Relaxed structures from a DFT study of the reaction HCOOH* → CHOH* + O* on Mo(110) precovered with 8.9 Cl per nm²

They can include metastable forms and reference structures, such as a clean host or a free molecule. Learned potentials proposed many of the starting structures, and made any amorphous part.

A slab (Cl10Mo64), relaxed in rev-vdW-DF2 with the first 32 atoms held:
74
Lattice="10.9074 0 0 -3.6358 10.2836 0 0 0 25" pbc="T T F"
Mo 0 0 6
Mo 2.727 0 6
Mo 5.454 0 6
Mo 8.181 0 6
Mo -0.909 2.571 6
Mo 1.818 2.571 6
Mo 4.545 2.571 6
Mo 7.272 2.571 6
Mo -1.818 5.142 6
Mo 0.909 5.142 6
Mo 3.636 5.142 6
Mo 6.363 5.142 6
Mo -2.727 7.713 6
Mo 0 7.713 6
Mo 2.727 7.713 6
Mo 5.454 7.713 6
Mo 0.909 1.285 8.226
Mo 3.636 1.285 8.226
Mo 6.363 1.285 8.226
Mo 9.089 1.285 8.226
Mo 0 3.856 8.226
Mo 2.727 3.856 8.226
Mo 5.454 3.856 8.226
Mo 8.181 3.856 8.226
Mo -0.909 6.427 8.226
Mo 1.818 6.427 8.226
Mo 4.545 6.427 8.226
Mo 7.272 6.427 8.226
Mo -1.818 8.998 8.226
Mo 0.909 8.998 8.226
Mo 3.636 8.998 8.226
Mo 6.363 8.998 8.226
Mo 0.901 5.156 10.347
Mo 4.56 10.282 10.347
Mo -0.895 2.577 10.423
Mo 7.288 2.553 10.444
Mo 3.613 5.152 10.444
Mo 2.728 7.729 10.423
Mo 0.01 0.007 10.464
Mo 2.73 0.004 10.542
Mo 5.472 0.004 10.508
Mo 1.815 2.59 10.509
Mo 4.546 2.574 10.522
Mo 6.357 5.135 10.49
Mo 9.076 5.125 10.461
Mo 0.003 7.725 10.465
Mo 5.442 7.694 10.461
Mo 8.178 7.711 10.523
Mo 8.975 1.181 12.514
Mo 0.13 4.034 12.523
Mo 1.758 6.284 12.514
Mo 3.759 9.181 12.523
Mo 3.633 1.282 12.639
Mo 5.438 3.837 12.588
Mo 8.212 3.841 12.64
Mo 4.519 6.454 12.641
Mo 7.237 6.377 12.674
Mo -0.971 6.457 12.668
Mo -1.824 8.991 12.663
Mo 6.412 8.951 12.669
Mo 0.787 1.318 12.76
Mo 6.292 1.366 12.807
Mo 2.825 3.817 12.808
Mo 0.981 8.896 12.76
Cl -0.873 2.603 14.312
Cl 2.747 7.757 14.311
Cl 4.838 0.399 14.624
Cl 7.855 0.392 14.603
Cl 2.399 2.125 14.624
Cl 1.385 4.967 14.603
Cl 8.458 5.371 14.626
Cl 5.881 7.194 14.625
Cl -0.559 8.019 14.622
Cl -3.162 9.858 14.625
